Relaxed structures: Ibam SiS2(110) on P21/c NdPO4(011)

2 cells of SiS2(110) on 1 of NdPO4(011), with [1-11] along [100]; the film is strained by +4.1% and −3.8% in the plane and −0.2% along its normal. The learned potential PET-MAD placed the film on the substrate, for up to three pairs of terminations. DFT then relaxed up to 6 Å on each side of the interface, with the rest of the substrate held and the rest of the film rigid, and the same atoms of each slab alone.

The interface (16 Nd, 64 O, 16 P, 32 S and 16 Si atoms), relaxed in r2SCAN+rVV10:
144
Lattice="6.3905 0 0 -1.5781 9.5373 0 0 0 51.84" pbc="T T F"
O 3.525 6.542 6.523
O -0.827 5.079 7.254
P 4.557 6.201 7.59
Nd 1.41 6.32 7.677
O -0.915 7.407 7.964
O 3.246 2.628 8.134
O 1.693 8.645 8.429
O 1.266 4.137 8.581
O 3.714 5.72 8.812
O 5.232 0.691 8.947
P 2.195 3.042 9.138
Nd 5.357 3.179 9.093
O 1.186 1.934 9.513
P 2.627 9.229 9.505
Nd -0.595 9.076 9.735
O 1.15 6.541 10.069
O 3.516 8.167 10.183
O 2.934 3.513 10.433
O 3.253 0.303 10.556
O -0.736 4.958 10.764
Nd 3.409 5.965 11.246
P 0.231 6.057 11.202
O 5.298 2.258 11.458
O -0.652 7.263 11.611
O 0.66 0.528 12.109
O 1.177 5.594 12.3
Nd 3.028 1.844 12.431
P -0.21 1.722 12.579
O 0.804 2.763 13.089
O 3.21 7.583 13.137
O 3.413 4.216 13.285
O 1.282 9.192 13.54
O 5.207 1.241 13.684
O 5.246 5.78 13.928
Nd -0.948 8.21 14.019
P 2.199 8.136 14.149
P 4.269 4.726 14.471
Nd 1.026 4.652 14.601
O 1.222 7.081 14.692
O 2.84 2.083 14.936
O 5.187 3.669 15.08
O 3.055 8.645 15.335
O 0.853 0.561 15.531
O 3.259 5.279 15.483
P 1.863 1.605 16.022
Nd 5.01 1.48 16.103
O -1.124 7.321 16.267
O 1.007 2.819 16.458
O 0.649 5.562 16.922
O 2.781 1.061 17.113
Nd 3.036 6.902 17.276
P -0.207 6.777 17.358
O 0.804 7.821 17.849
O 4.788 3.103 17.897
O 3.413 9.274 18.045
O 2.86 4.712 18.3
O 5.207 6.299 18.444
O 0.434 1.301 18.688
Nd 0.63 3.73 18.779
P 3.777 3.656 18.909
P 5.848 0.246 19.231
Nd 2.604 0.172 19.36
O 2.801 2.601 19.452
O 2.84 7.141 19.696
O -1.204 8.727 19.84
O 4.633 4.165 20.095
O 4.837 0.799 20.243
O 0.853 5.619 20.291
P 1.863 6.658 20.788
Nd 5 6.537 20.878
O 0.493 2.84 21.018
O 0.992 7.859 21.247
O 2.294 1.104 21.689
O 2.763 6.118 21.899
P 1.443 2.337 22.101
Nd 4.681 2.423 22.06
O 2.451 3.396 22.562
O 4.817 8.074 22.721
O 5.152 4.902 22.824
O 4.52 0.212 23.064
O 0.492 1.865 23.211
Nd 0.677 8.834 23.523
P 3.842 8.699 23.75
O 0.455 6.49 23.892
Nd 2.648 5.229 24.155
P -0.551 5.337 24.16
O 2.808 7.695 24.306
O 4.433 2.628 24.419
O 0.41 4.246 24.677
O 4.781 9.296 24.822
O 4.74 5.675 25.145
O 2.567 0.987 25.194
Nd 0.28 2.061 25.558
P 3.513 2.167 25.583
O 2.525 3.305 25.905
O 4.509 1.786 26.675
S 2.241 8.652 27.682
S -0.431 4.13 27.884
S 0.44 0.81 28.677
S 2.8 5.343 28.749
Si 4.845 0.165 29.188
Si 2.135 7.284 29.293
Si 5.911 2.619 29.372
Si 0.817 4.976 29.39
S 3.982 1.971 29.914
S 0.138 6.902 29.923
S 3.287 8.272 30.772
S 0.633 3.527 30.934
S 1.481 0.201 32.461
S 3.863 4.98 32.468
S 4.481 1.684 33.615
S 0.496 6.453 33.615
Si 2.461 1.203 34.055
Si 3.658 3.588 34.057
Si 4.868 5.971 34.055
Si -0.327 8.356 34.057
S 1.64 3.105 34.502
S 4.046 7.874 34.502
S 4.628 4.597 35.651
S 0.644 9.366 35.651
S 5.216 1.418 37.262
S 1.232 6.187 37.262
S 1.817 2.908 38.416
S 4.223 7.677 38.416
Si 4.978 0.043 38.858
Si -0.202 2.427 38.856
Si 0.994 4.812 38.858
Si 2.204 7.195 38.856
S 5.367 4.329 39.302
S 1.382 9.098 39.302
S 5.949 1.053 40.452
S 1.965 5.822 40.452
S 2.775 2.493 42.032
S 5.181 7.261 42.032
S -0.601 3.963 43.202
S 1.805 8.731 43.202
Si 2.557 1.103 43.618
Si 3.764 3.487 43.623
Si 4.963 5.872 43.618
Si -0.22 8.256 43.623
S 0.54 0.623 44.067
S 2.947 5.392 44.067
S 3.533 2.104 45.213
S -0.452 6.873 45.213

The slab of P21/c NdPO4(011) alone (16 Nd, 64 O and 16 P atoms), relaxed in r2SCAN+rVV10:
96
Lattice="6.3905 0 0 -1.5781 9.5373 0 0 0 33.6" pbc="T T F"
O 3.525 6.542 6.633
O -0.827 5.079 7.364
P 4.557 6.201 7.699
Nd 1.41 6.32 7.787
O -0.915 7.407 8.073
O 3.246 2.628 8.243
O 1.693 8.645 8.539
O 1.266 4.137 8.691
O 3.714 5.72 8.922
O 5.232 0.691 9.056
P 2.195 3.042 9.247
Nd 5.357 3.179 9.202
O 1.186 1.934 9.623
P 2.627 9.229 9.614
Nd -0.595 9.076 9.845
O 1.15 6.541 10.179
O 3.516 8.167 10.292
O 2.934 3.513 10.542
O 3.253 0.303 10.665
O -0.736 4.958 10.873
P 0.231 6.057 11.312
Nd 3.409 5.965 11.355
O 5.298 2.258 11.567
O -0.652 7.263 11.72
O 0.66 0.528 12.218
O 1.177 5.594 12.409
Nd 3.028 1.844 12.54
P -0.21 1.722 12.688
O 0.804 2.763 13.199
O 3.21 7.583 13.246
O 3.413 4.216 13.394
O 1.282 9.192 13.649
O 5.207 1.241 13.793
O 5.246 5.78 14.037
Nd -0.948 8.21 14.129
P 2.199 8.136 14.259
P 4.269 4.726 14.58
Nd 1.026 4.652 14.71
O 1.222 7.081 14.802
O 2.84 2.083 15.046
O 5.187 3.669 15.19
O 3.055 8.645 15.444
O 0.853 0.561 15.64
O 3.259 5.279 15.592
P 1.863 1.605 16.131
Nd 5.01 1.48 16.213
O -1.124 7.321 16.376
O 1.007 2.819 16.568
O 0.649 5.562 17.031
O 2.781 1.061 17.223
Nd 3.036 6.902 17.386
P -0.207 6.777 17.468
O 4.788 3.103 18.006
O 0.804 7.821 17.959
O 3.413 9.274 18.154
O 2.86 4.712 18.409
O 5.207 6.299 18.553
O 0.434 1.301 18.797
Nd 0.63 3.73 18.889
P 3.777 3.656 19.019
P 5.848 0.246 19.34
Nd 2.604 0.172 19.47
O 2.801 2.601 19.562
O 2.84 7.141 19.805
O -1.204 8.727 19.949
O 4.633 4.165 20.204
O 4.837 0.799 20.352
O 0.853 5.619 20.4
P 1.864 6.658 20.9
Nd 5.003 6.537 20.99
O 0.486 2.83 21.122
O 0.994 7.859 21.36
O 2.295 1.107 21.807
O 2.766 6.118 22.01
P 1.441 2.342 22.206
Nd 4.669 2.424 22.169
O 2.44 3.409 22.662
O 4.828 8.073 22.829
O 5.163 4.89 22.938
O 4.525 0.207 23.165
O 0.489 1.879 23.322
Nd 0.691 8.832 23.651
P 3.849 8.697 23.853
O 0.459 6.482 23.998
Nd 2.646 5.222 24.273
P -0.556 5.34 24.277
O 2.817 7.695 24.413
O 4.412 2.622 24.519
O 0.395 4.253 24.827
O 4.788 9.304 24.92
O 4.729 5.69 25.246
O 2.591 0.965 25.353
Nd 0.268 2.061 25.637
P 3.529 2.165 25.722
O 2.513 3.291 26.019
O 4.561 1.841 26.795

The strained slab of Ibam SiS2(110) alone (32 S and 16 Si atoms), relaxed in r2SCAN+rVV10:
48
Lattice="6.3905 0 0 -1.5781 9.5373 0 0 0 30.72" pbc="T T F"
S -0.101 3.91 6.609
S 2.308 8.68 6.609
S 2.896 5.389 7.747
S 0.491 0.622 7.751
Si 4.866 0.14 8.204
Si -0.326 2.525 8.199
Si 0.881 4.909 8.202
Si 2.082 7.293 8.196
S 4.041 2.049 8.626
S 0.057 6.819 8.622
S 0.67 3.518 9.787
S 3.077 8.284 9.787
S 1.479 0.196 11.367
S 3.885 4.965 11.367
S 4.494 1.672 12.513
S 0.509 6.44 12.513
Si 2.474 1.19 12.953
Si 3.671 3.575 12.955
Si 4.881 5.959 12.953
Si -0.314 8.344 12.955
S 1.653 3.093 13.4
S 4.059 7.862 13.4
S 4.641 4.585 14.549
S 0.657 9.354 14.549
S 5.229 1.406 16.16
S 1.245 6.174 16.16
S 1.83 2.896 17.313
S 4.236 7.665 17.313
Si 4.991 0.031 17.756
Si -0.189 2.414 17.753
Si 1.007 4.8 17.756
Si 2.217 7.183 17.753
S 5.38 4.317 18.2
S 1.395 9.086 18.2
S 5.962 1.04 19.349
S 1.978 5.809 19.349
S 2.788 2.48 20.93
S -1.197 7.249 20.93
S -0.588 3.95 22.1
S 1.818 8.719 22.1
Si 2.57 1.091 22.516
Si 3.777 3.475 22.521
Si 4.976 5.86 22.516
Si -0.207 8.243 22.521
S 0.553 0.611 22.965
S 2.96 5.379 22.965
S 3.546 2.092 24.111
S -0.439 6.861 24.111
